Relaxed structures from a DFT study of these cases:
- W on In's site with added H near the interface of amorphous Al2O3 on amorphous In3GaZn2O8
- W on In's site near the interface of amorphous Al2O3 on amorphous In3GaZn2O8

They can include metastable forms and reference structures, such as a clean host or a free molecule. Learned potentials proposed many of the starting structures, and made any amorphous part.

A periodic cell (Al52Ga10In29O158WZn20, charge +3), relaxed in HSE06:
270
Lattice="11 0 0 0 11 0 0 0 26.1985" pbc="T T T"
O 0.322 10.097 0.21
In 8.294 3.513 0.314
O 7.501 9.454 0.266
In 2.554 3.773 0.627
O 5.554 7.133 0.61
Zn 6.856 0.192 0.845
Zn 3.545 0.384 0.754
O 9.226 5.184 1.02
Ga 5.731 5.255 1.05
In 3.486 7.462 1.076
In 9.353 9.131 1.095
O 5.96 3.194 1.171
O 1.332 7.737 1.174
O 3.854 5.218 1.424
In 0.07 6.059 1.366
Zn 0.03 2.499 1.574
O 9.163 2.294 1.732
O 3.244 9.709 1.72
O 3.285 2.062 1.945
Zn 1.308 9.736 1.94
O 1.03 4.023 2.287
O 9.367 7.538 2.444
O 5.799 0.137 2.507
O 0.828 0.843 2.543
O 8.788 10.55 2.585
Zn 8.428 5.749 2.682
In 5.319 2.163 2.811
O 6.488 5.65 2.801
O 3.942 7.297 3.139
Ga 10.281 0.181 3.43
Zn 4.106 5.207 3.403
Ga 2.297 1.556 3.463
Zn 8.811 2.765 3.535
In 4.281 9.523 3.502
O 0.497 6.546 3.619
O 0.172 9.502 3.624
O 7.116 1.979 4.02
O 9.381 4.542 4.039
Zn 2.262 7.139 4.135
Ga 10.154 7.793 4.116
In 7.226 10.716 4.183
O 3.437 0.354 4.33
O 4.676 3.541 4.261
In 0.591 4.484 4.303
O 6.095 8.953 4.25
O 10.009 1.528 4.611
In 6.392 6.929 4.571
O 2.633 5.342 4.838
O 1.728 2.602 4.884
O 8.504 7.19 5.068
O 2.86 8.729 5.112
Zn 1.131 9.583 5.325
In 6.289 2.911 5.675
O 6.805 5.036 5.745
O 8.747 10.233 5.654
O 10.824 8.186 5.932
O 6.214 0.451 6.026
In 8.915 5.08 6.045
Zn 4.251 0.498 6.072
In 3.142 3.834 6.058
O 0.038 4.888 6.304
O 5.25 7.07 6.391
In 9.163 1.122 6.473
Zn 1.197 1.623 6.543
O 4.486 2.376 6.661
O 8.12 2.998 6.789
In 8.83 8.47 6.832
In 3.749 8.262 6.908
O 1.409 10.672 6.864
Zn 0.343 6.627 7.023
Zn 5.849 5.524 7.367
O 10.675 1.786 7.652
O 2.099 2.985 7.713
O 9.348 6.53 7.685
O 4.317 10.073 7.791
O 1.854 7.811 7.937
In 6.415 10.819 8.014
O 4.254 4.776 8.207
O 7.299 8.894 8.187
Ga 0.992 9.562 8.217
O 8.32 0.632 8.372
In 3.968 2.677 8.719
O 5.925 1.774 8.941
In 7.799 2.795 8.887
O 10.247 9.275 8.851
O 6.909 4.897 9.042
In 0.39 3.108 9.065
Zn 8.753 5.625 9.264
O 9.489 3.871 9.674
O 3.184 1.135 9.882
Zn 1.966 7.607 9.908
O 1.848 9.686 9.894
In 3.921 10.23 9.927
In 9.37 0.149 10.051
In 5.118 5.191 10.11
In 6.769 8.376 10.106
O 4.97 7.384 10.157
O 5.97 10.299 10.316
O 1.796 3.905 10.407
Ga 10.065 8.143 10.355
O 10.854 1.468 10.46
O 8.449 7.181 10.549
O 0.293 6.842 10.581
Zn 1.501 0.594 10.678
O 4.598 3.29 10.765
Zn 5.971 1.648 10.934
O 7.989 1.67 10.856
O 2.854 6.876 11.43
O 9.794 9.593 11.519
Ga 2.951 2.961 11.609
In 9.299 2.807 11.92
In 1.259 5.366 11.894
O 3.778 9.434 12.04
O 5.307 5.802 12.235
O 2.169 1.426 12.327
Zn 8.365 6.262 12.325
W 4.465 7.346 12.256
O 10.837 3.932 12.498
O 6.101 8.347 12.474
O 8.019 4.478 12.606
O 5.39 1.187 12.697
Zn 5.557 10.3 12.765
O 2.839 4.283 12.87
O 10.1 1.326 13.344
Ga 9.964 9.131 13.325
O 8.715 7.731 13.464
Ga 0.911 1.496 13.646
In 2.446 9.536 13.598
O 0.66 8.42 13.704
O 3.822 7.461 13.913
O 0.705 5.754 13.952
Ga 5.942 2.023 14.204
Al 10.95 4.213 14.226
O 5.736 3.845 14.31
Al 7.568 4.182 14.304
Zn 3.941 4.504 14.338
O 7.762 2.366 14.408
In 7.115 8.346 14.621
O 6.319 10.252 14.614
O 1.399 10.982 14.57
O 0.965 2.91 14.794
O 9.464 9.961 14.881
Al 0.688 7.131 14.955
O 9.413 4.471 15.052
In 9.196 1.088 15.26
O 7.308 5.742 15.32
O 3.052 9.279 15.587
O 5.275 1.486 15.884
O 4.085 5.748 15.913
O 10.176 7.255 15.877
Al 3.685 7.594 15.947
Al 8.978 5.934 16.016
O 5.628 7.64 15.965
O 1.97 6.834 16.078
Al 6.158 10.966 16.234
O 3.045 3.503 16.295
Al 1.876 10.479 16.278
Al 5.801 5.801 16.415
Al 9.757 8.966 16.356
Al 1.262 2.633 16.576
O 8.068 8.457 16.619
O 10.412 2.049 16.72
Al 2.392 5.157 16.688
O 7.814 0.366 16.754
O 2.091 1.108 16.858
Al 4.572 2.809 16.931
O 0.325 9.675 16.914
O 0.648 4.33 17.015
O 5.779 4.127 17.204
Al 9.787 3.548 17.446
O 5.495 9.797 17.373
Al 6.55 8.243 17.522
O 8.88 5.115 17.558
O 8.059 2.832 17.85
O 3.832 7.742 17.854
O 6.624 6.382 17.971
O 2.615 10.205 18.138
Al 7.273 4.392 18.155
Al 7.908 1.168 18.34
O 4.229 1.984 18.425
O 2.534 5.314 18.432
Al 4.116 9.386 18.384
Al 2.553 1.101 18.694
O 1.433 2.569 18.727
Al 0.843 9.597 18.661
Al 2.71 6.951 18.978
Al 1.113 4.371 19.102
O 6.473 0.559 19.18
O 10.214 3.479 19.218
O 1.327 7.984 19.157
O 10.152 9.082 19.244
O 9.344 0.838 19.332
O 6.813 8.523 19.262
O 0.836 0.199 19.515
Al 10.898 1.822 19.508
O 0.033 5.739 19.478
Al 7.208 6.787 19.713
O 7.495 4.731 19.891
Al 10.661 7.431 19.922
Al 5.072 1.517 19.951
Al 9.431 5.036 20.008
O 8.919 6.804 20.038
O 4.525 9.351 20.151
Al 6.374 9.975 20.326
Al 9.463 10.324 20.26
O 3.364 0.846 20.365
O 3.446 6.768 20.552
O 5.881 2.835 20.947
O 1.859 4.292 20.872
O 5.927 6.386 20.888
O 7.968 10.2 21.09
O 0.461 1.892 21.234
Al 6.095 4.636 21.338
Al 4.822 7.756 21.322
Al 0.949 0.181 21.447
O 5.554 0.361 21.405
O 2.068 9.823 21.549
Al 3.782 10.469 21.499
Al 2.938 5.486 21.644
O 0.148 7.433 21.627
O 9.78 4.651 21.702
O 10.415 10.387 21.714
O 6.159 8.79 21.965
Al 1.375 3.087 22.07
O 4.348 4.563 22.223
Al 6.436 1.7 22.278
Al 1.686 8.152 22.402
Al 0.117 5.768 22.561
O 3.614 8.284 22.582
O 8.116 2.195 22.696
Al 7.553 9.537 22.671
O 7.153 4.798 22.836
O 1.899 6.311 22.791
Al 8.733 3.933 22.932
O 2.754 2.386 22.982
O 0.67 4.053 23.304
O 3.95 10.905 23.312
O 0.971 0.411 23.422
Al 10.453 9.996 23.422
Al 4.113 3.379 23.523
O 8.981 8.888 23.48
O 7.021 0.025 23.625
O 5.553 2.353 23.696
Al 2.605 0.849 23.871
O 10.007 5.955 23.908
O 0.728 8.799 23.876
O 5.012 6.443 24.066
Al 8.368 1.287 24.241
Al 6.544 5.736 24.238
Al 4.11 7.886 24.211
Al 5.369 10.779 24.371
Al 9.266 7.39 24.458
O 9.787 0.292 24.557
O 9.297 3.445 24.573
O 7.556 7.09 24.836
O 5.346 9.075 24.822
Al 0.015 3.945 24.912
Al 0.465 0.65 25.35
O 3.985 3.377 25.304
O 2.786 8.032 25.353
O 2.285 0.675 25.549
Al 5.661 2.579 25.611
O 6.564 4.584 25.589
Al 0.988 8.431 25.64
O 7.422 1.766 25.667
O 0.369 2.381 25.825
Al 6.519 8.175 25.804
O 5.157 0.744 25.856
O 10.227 7.809 25.876
O 1.012 4.961 25.975

A periodic cell (Al52Ga10In29O158WZn20, charge +2, net moment 1 μB), relaxed in HSE06:
270
Lattice="11 0 0 0 11 0 0 0 26.1985" pbc="T T T"
O 0.303 10.058 0.211
O 7.509 9.466 0.256
In 8.254 3.522 0.374
O 5.535 7.166 0.616
In 2.565 3.767 0.65
Zn 6.885 0.215 0.826
Zn 3.563 0.366 0.754
O 9.206 5.187 1.033
Ga 5.729 5.287 1.054
In 3.465 7.463 1.078
In 9.354 9.097 1.078
O 5.972 3.201 1.167
O 1.306 7.712 1.153
O 3.855 5.226 1.422
In 0.067 6.023 1.387
Zn 0.045 2.452 1.601
O 9.176 2.28 1.729
O 3.243 9.692 1.721
O 3.289 2.048 1.935
Zn 1.308 9.71 1.947
O 1.03 4.005 2.281
O 9.391 7.522 2.437
O 5.82 0.129 2.482
O 0.848 0.809 2.553
O 8.808 10.522 2.576
Zn 8.428 5.748 2.715
In 5.332 2.151 2.807
O 6.485 5.668 2.801
O 3.921 7.29 3.136
Ga 10.293 0.138 3.445
Zn 4.129 5.21 3.416
Ga 2.321 1.537 3.471
Zn 8.833 2.75 3.542
In 4.282 9.499 3.51
O 0.508 6.521 3.611
O 0.192 9.471 3.635
O 7.13 1.982 3.993
O 9.394 4.53 4.041
Ga 10.162 7.767 4.127
O 4.696 3.538 4.238
Zn 2.263 7.125 4.167
In 7.243 10.704 4.176
O 3.485 0.351 4.317
In 0.611 4.461 4.312
O 6.099 8.942 4.258
O 10.017 1.504 4.596
In 6.412 6.919 4.619
O 2.647 5.323 4.842
O 1.747 2.586 4.88
O 8.52 7.176 5.068
O 2.864 8.729 5.115
Zn 1.124 9.555 5.362
O 8.781 10.203 5.641
In 6.3 2.903 5.666
O 6.811 5.034 5.762
O 10.835 8.142 5.931
O 6.279 0.483 5.998
Zn 4.293 0.482 6.074
In 3.141 3.842 6.105
In 8.933 5.043 6.065
O 0.067 4.878 6.294
O 5.232 7.03 6.403
In 9.173 1.102 6.466
Zn 1.216 1.593 6.546
O 4.493 2.372 6.63
O 8.133 2.994 6.766
In 3.776 8.277 6.916
In 8.864 8.452 6.873
O 1.334 10.643 6.906
Zn 0.368 6.598 7.043
Zn 5.855 5.504 7.416
O 10.659 1.923 7.552
O 2.129 2.918 7.724
O 9.356 6.48 7.689
O 4.34 10.135 7.683
O 1.889 7.761 7.913
In 6.463 10.844 7.993
O 4.218 4.75 8.211
O 7.287 8.885 8.169
Ga 1.005 9.483 8.255
O 8.385 0.62 8.377
In 3.988 2.602 8.715
O 10.257 9.172 8.845
O 5.972 1.814 8.852
In 7.816 2.812 8.873
In 0.401 3.041 9.09
O 6.852 4.881 9.056
Zn 8.674 5.624 9.276
O 9.493 3.873 9.701
O 3.254 1.039 9.906
Zn 2.149 7.492 9.896
O 1.896 9.591 9.894
In 4.014 10.126 9.881
In 9.339 0.121 10.115
O 4.741 8.093 10.084
In 4.94 5.117 10.173
In 6.797 8.501 10.152
O 6.103 10.494 10.242
O 10.916 1.353 10.383
O 1.844 3.741 10.414
Ga 10.12 8.063 10.373
O 8.437 7.208 10.508
Zn 1.549 0.462 10.649
O 0.441 6.857 10.648
O 4.624 3.168 10.761
Zn 6.01 1.552 10.889
O 8.019 1.684 10.855
O 3.193 6.382 11.099
O 9.786 9.534 11.515
Ga 3.002 2.78 11.614
O 5.79 6.205 11.726
In 9.274 2.905 11.892
In 1.397 5.274 11.86
W 4.499 7.562 12.127
O 3.742 9.533 12.111
Zn 7.837 6.302 12.224
O 2.146 1.285 12.342
O 10.903 3.9 12.477
O 6.164 8.592 12.462
O 5.364 1.275 12.718
O 8.042 4.476 12.651
O 2.902 4.124 12.865
Zn 5.504 10.412 12.867
O 10.046 1.369 13.323
Ga 9.893 9.014 13.303
O 8.626 7.641 13.455
Ga 0.859 1.487 13.618
In 2.361 9.573 13.591
O 3.762 7.41 13.744
O 0.623 8.391 13.684
O 0.826 5.708 13.948
Ga 5.928 2.086 14.227
Al 10.973 4.214 14.197
O 5.74 3.914 14.294
Al 7.59 4.192 14.331
Zn 3.92 4.507 14.343
O 7.74 2.392 14.499
In 7.1 8.431 14.592
O 1.308 10.984 14.603
O 6.314 10.331 14.674
O 0.963 2.892 14.78
O 9.423 9.929 14.838
Al 0.701 7.103 14.922
O 9.459 4.479 15.083
In 9.188 1.076 15.243
O 7.315 5.724 15.351
O 3.03 9.28 15.559
O 10.189 7.258 15.843
O 5.268 1.537 15.915
O 4.068 5.771 15.892
Al 3.668 7.606 15.929
O 5.613 7.662 15.927
Al 8.979 5.959 16.006
O 1.957 6.856 16.089
Al 6.155 0.024 16.282
O 3.034 3.522 16.295
Al 9.752 8.963 16.323
Al 1.855 10.487 16.277
Al 5.792 5.818 16.389
Al 1.257 2.632 16.553
O 8.07 8.447 16.612
O 10.41 2.049 16.711
Al 2.376 5.172 16.681
O 7.831 0.372 16.775
O 2.098 1.117 16.859
O 0.302 9.687 16.915
Al 4.554 2.842 16.952
O 0.649 4.333 17.008
O 5.756 4.158 17.211
Al 9.787 3.573 17.395
O 5.483 9.814 17.376
Al 6.542 8.258 17.501
O 8.885 5.149 17.565
O 8.053 2.864 17.827
O 3.823 7.752 17.844
O 6.604 6.408 17.956
Al 7.265 4.423 18.134
O 2.603 10.212 18.133
Al 7.914 1.206 18.338
O 4.217 2.016 18.446
O 2.527 5.325 18.427
Al 4.103 9.393 18.378
Al 2.548 1.12 18.694
O 1.433 2.582 18.733
Al 0.827 9.612 18.658
Al 2.696 6.963 18.97
Al 1.096 4.382 19.081
O 6.466 0.594 19.16
O 10.216 3.498 19.179
O 1.319 8.003 19.157
O 6.798 8.543 19.249
O 9.339 0.869 19.34
O 10.143 9.101 19.251
O 0.029 5.765 19.446
O 0.826 0.214 19.511
Al 10.894 1.845 19.498
Al 7.192 6.806 19.698
O 7.479 4.755 19.872
Al 9.422 5.052 19.949
Al 10.645 7.448 19.909
Al 5.072 1.548 19.964
O 8.907 6.82 20.015
O 4.511 9.366 20.145
Al 6.363 9.999 20.306
Al 9.456 10.35 20.254
O 3.349 0.869 20.37
O 3.425 6.784 20.551
O 1.832 4.313 20.879
O 5.915 6.405 20.882
O 5.886 2.852 20.966
O 7.955 10.223 21.071
O 0.452 1.905 21.229
Al 6.103 4.651 21.338
Al 4.81 7.775 21.317
Al 0.944 0.194 21.44
O 5.551 0.384 21.386
O 2.063 9.833 21.542
Al 3.777 10.493 21.486
O 9.804 4.65 21.63
Al 2.918 5.503 21.646
O 0.123 7.447 21.619
O 10.404 10.408 21.71
O 6.142 8.818 21.963
Al 1.349 3.105 22.072
O 4.333 4.585 22.225
Al 6.473 1.705 22.304
Al 1.667 8.163 22.391
Al 0.074 5.771 22.52
O 3.592 8.279 22.582
O 8.133 2.297 22.696
Al 7.529 9.593 22.662
O 7.149 4.856 22.84
O 1.852 6.31 22.79
O 2.728 2.416 23.002
Al 8.786 4.093 22.973
O 0.608 4.049 23.315
O 3.95 10.928 23.292
O 0.973 0.419 23.413
Al 10.425 10.011 23.413
Al 4.107 3.396 23.523
O 8.95 8.913 23.468
O 7.004 0.095 23.576
O 5.548 2.38 23.697
O 9.794 5.903 23.767
Al 2.603 0.857 23.865
O 0.704 8.809 23.862
O 4.974 6.456 24.088
Al 6.512 5.764 24.242
Al 4.096 7.914 24.213
Al 8.482 1.479 24.256
Al 5.377 10.817 24.349
Al 9.21 7.391 24.413
O 9.794 0.321 24.553
O 9.311 3.371 24.599
O 7.514 7.122 24.836
O 5.334 9.11 24.814
Al 0.047 3.829 24.945
O 3.977 3.383 25.308
O 2.767 8.041 25.348
Al 0.482 0.596 25.352
O 2.299 0.606 25.538
Al 5.658 2.588 25.605
O 6.559 4.616 25.595
Al 0.966 8.409 25.624
O 7.426 1.792 25.663
O 5.16 0.761 25.846
O 10.212 7.766 25.813
Al 6.495 8.208 25.808
O 0.411 2.314 25.851
O 0.986 4.919 25.972

A periodic cell (Al52Ga10In29O158WZn20, charge +2, net moment 1 μB), relaxed in HSE06:
270
Lattice="11 0 0 0 11 0 0 0 26.1985" pbc="T T T"
O 0.322 10.054 0.218
O 7.534 9.465 0.261
In 8.255 3.524 0.388
O 5.536 7.172 0.607
In 2.585 3.764 0.651
Zn 6.906 0.222 0.798
Zn 3.591 0.345 0.772
O 9.241 5.174 1.031
Ga 5.744 5.295 1.047
O 5.995 3.21 1.145
In 3.475 7.467 1.104
In 9.383 9.094 1.077
O 1.323 7.711 1.154
O 3.872 5.226 1.427
In 0.099 6.018 1.408
Zn 0.066 2.449 1.602
O 9.198 2.265 1.71
O 3.273 9.676 1.752
O 3.306 2.046 1.924
Zn 1.337 9.702 1.952
O 1.054 4.001 2.284
O 5.849 0.14 2.447
O 9.46 7.503 2.421
O 0.869 0.815 2.551
O 8.86 10.502 2.587
Zn 8.464 5.744 2.714
In 5.361 2.147 2.771
O 6.525 5.671 2.77
O 3.933 7.274 3.167
Zn 4.122 5.177 3.419
Ga 10.341 0.121 3.462
Ga 2.34 1.551 3.467
Zn 8.884 2.736 3.529
O 0.573 6.524 3.638
O 0.252 9.464 3.647
In 4.27 9.457 3.576
O 7.172 1.988 3.945
O 9.439 4.516 4.032
Ga 10.211 7.758 4.119
In 7.263 10.713 4.126
O 4.713 3.505 4.204
O 6.138 8.946 4.212
O 3.464 0.327 4.306
In 0.645 4.459 4.319
Zn 2.323 7.114 4.288
O 10.045 1.486 4.608
In 6.421 6.919 4.574
O 1.768 2.588 4.888
O 2.672 5.285 4.854
O 8.54 7.157 5.023
O 2.952 8.695 5.254
Zn 1.203 9.517 5.376
In 6.311 2.902 5.604
O 8.757 10.2 5.645
O 6.844 5.011 5.702
O 6.298 0.524 5.936
O 10.834 8.142 5.921
Zn 4.29 0.532 6.027
In 8.949 5.028 6.045
In 3.127 3.858 6.184
O 0.086 4.872 6.307
O 5.241 7.002 6.329
In 9.156 1.085 6.462
Zn 1.167 1.593 6.515
O 4.527 2.398 6.638
O 8.099 2.966 6.775
In 8.858 8.427 6.823
O 1.23 10.661 6.889
Zn 0.37 6.597 7.05
In 3.882 8.253 7.123
Zn 5.849 5.476 7.325
O 10.612 1.986 7.52
O 4.349 10.296 7.621
O 9.324 6.459 7.662
O 2.123 2.837 7.753
O 1.796 7.766 7.897
In 6.463 10.814 7.897
O 7.209 8.848 8.049
O 4.17 4.723 8.109
Ga 0.934 9.472 8.217
O 8.352 0.59 8.391
In 3.993 2.552 8.705
O 10.194 9.176 8.833
O 5.937 1.675 8.941
In 7.772 2.766 8.86
O 6.792 4.863 8.996
In 0.364 3.028 9.088
Zn 8.636 5.591 9.241
O 4.422 8.046 9.259
O 9.429 3.846 9.708
Zn 2.212 7.549 9.847
O 1.863 9.664 9.833
In 3.981 10.137 9.78
In 6.533 8.183 9.873
O 3.281 1.076 10.027
In 9.291 0.085 10.143
In 4.839 5.192 10.054
Ga 10.101 8.055 10.35
O 10.866 1.345 10.366
O 1.811 3.744 10.401
O 8.418 7.207 10.426
O 5.997 10.142 10.472
Zn 1.505 0.464 10.63
O 0.481 6.903 10.643
O 4.605 3.26 10.728
Zn 5.952 1.687 10.942
O 7.957 1.665 10.881
O 3.226 6.403 11.091
O 5.83 6.562 11.317
O 9.821 9.528 11.517
Ga 2.977 2.761 11.583
In 1.373 5.288 11.83
In 9.207 2.938 11.878
O 3.601 9.273 12.039
Zn 7.872 6.372 12.167
W 4.383 7.497 12.323
O 2.103 1.256 12.35
O 10.844 3.94 12.438
O 7.922 4.53 12.588
O 5.301 1.246 12.705
Zn 5.691 10.405 12.685
O 2.879 4.112 12.839
O 5.925 8.512 12.832
O 10.002 1.397 13.313
Ga 9.883 9.017 13.305
O 8.581 7.689 13.433
Ga 0.808 1.507 13.611
In 2.31 9.664 13.568
O 0.62 8.413 13.699
O 0.823 5.724 13.926
O 3.681 7.108 13.86
Ga 5.89 2.059 14.223
Al 10.944 4.242 14.157
O 5.668 3.899 14.261
Al 7.519 4.219 14.285
Zn 3.82 4.432 14.409
O 7.699 2.418 14.453
O 1.281 0.025 14.629
In 7.078 8.478 14.644
O 6.417 10.449 14.645
O 0.941 2.925 14.752
O 9.433 9.941 14.844
Al 0.696 7.109 14.922
O 9.413 4.518 14.982
In 9.132 1.087 15.227
O 7.267 5.723 15.342
O 3.001 9.252 15.515
O 10.161 7.258 15.816
O 5.249 1.543 15.923
O 4.042 5.749 15.988
Al 8.954 5.946 15.963
Al 3.638 7.582 15.983
O 5.582 7.661 15.961
O 1.922 6.844 16.121
Al 6.166 0.044 16.28
O 3.019 3.512 16.28
Al 9.748 8.964 16.32
Al 1.848 10.482 16.29
Al 5.772 5.818 16.414
Al 1.222 2.631 16.524
O 8.057 8.467 16.625
O 10.385 2.068 16.678
Al 2.354 5.165 16.718
O 7.833 0.392 16.796
O 2.064 1.124 16.872
O 0.3 9.674 16.925
Al 4.547 2.845 16.964
O 0.641 4.321 17.02
O 5.761 4.147 17.218
Al 9.78 3.561 17.432
O 5.476 9.824 17.362
O 8.877 5.133 17.52
Al 6.529 8.259 17.513
O 8.053 2.862 17.861
O 3.804 7.766 17.87
O 6.608 6.403 17.966
Al 7.269 4.425 18.136
O 2.6 10.214 18.12
Al 7.913 1.205 18.366
Al 4.106 9.408 18.39
O 4.205 2.021 18.456
O 2.516 5.32 18.459
Al 2.535 1.128 18.706
Al 0.822 9.611 18.67
O 1.424 2.583 18.769
Al 2.689 6.962 18.996
Al 1.089 4.378 19.115
O 6.459 0.589 19.168
O 10.21 3.497 19.205
O 1.315 8.005 19.176
O 6.788 8.543 19.255
O 10.142 9.102 19.266
O 9.344 0.871 19.358
O 0.83 0.212 19.526
Al 10.895 1.845 19.533
O 0.017 5.765 19.451
Al 7.192 6.806 19.707
O 7.491 4.76 19.875
Al 10.644 7.448 19.924
Al 5.069 1.546 19.974
Al 9.419 5.055 19.98
O 8.905 6.825 20.032
O 4.511 9.368 20.152
Al 6.361 9.998 20.32
Al 9.461 10.35 20.271
O 3.348 0.863 20.376
O 3.424 6.785 20.572
O 1.823 4.32 20.906
O 5.914 6.4 20.886
O 5.897 2.848 20.968
O 7.957 10.224 21.077
O 0.453 1.902 21.257
Al 6.108 4.647 21.345
Al 4.815 7.77 21.335
O 5.552 0.384 21.393
Al 0.95 0.192 21.463
O 2.064 9.828 21.546
Al 3.778 10.488 21.497
O 9.819 4.648 21.647
O 0.131 7.439 21.631
Al 2.922 5.503 21.667
O 10.408 10.409 21.727
O 6.151 8.814 21.964
Al 1.352 3.103 22.096
O 4.338 4.578 22.225
Al 6.491 1.698 22.311
Al 1.676 8.164 22.403
Al 0.087 5.769 22.54
O 3.6 8.293 22.592
O 8.148 2.303 22.7
Al 7.536 9.592 22.671
O 7.159 4.861 22.84
O 1.862 6.315 22.813
O 2.736 2.415 23.014
Al 8.797 4.105 22.991
O 0.619 4.056 23.334
O 3.956 10.928 23.297
O 0.989 0.417 23.425
Al 10.431 10.01 23.429
Al 4.118 3.393 23.524
O 8.958 8.913 23.474
O 7.008 0.096 23.571
O 5.56 2.382 23.694
O 9.79 5.896 23.775
Al 2.617 0.857 23.883
O 0.715 8.81 23.868
O 4.984 6.464 24.06
Al 6.521 5.775 24.238
Al 4.108 7.921 24.223
Al 8.518 1.505 24.264
Al 5.386 10.819 24.347
Al 9.217 7.39 24.42
O 9.81 0.324 24.565
O 9.326 3.363 24.608
O 7.52 7.13 24.838
O 5.35 9.115 24.817
Al 0.06 3.83 24.965
O 3.993 3.388 25.306
Al 0.502 0.591 25.367
O 2.784 8.046 25.359
O 2.318 0.593 25.555
Al 5.671 2.588 25.595
O 6.575 4.631 25.587
Al 0.984 8.404 25.629
O 7.439 1.795 25.655
O 5.169 0.766 25.839
O 10.229 7.768 25.807
Al 6.509 8.218 25.817
O 0.438 2.313 25.852
O 1.006 4.922 25.98
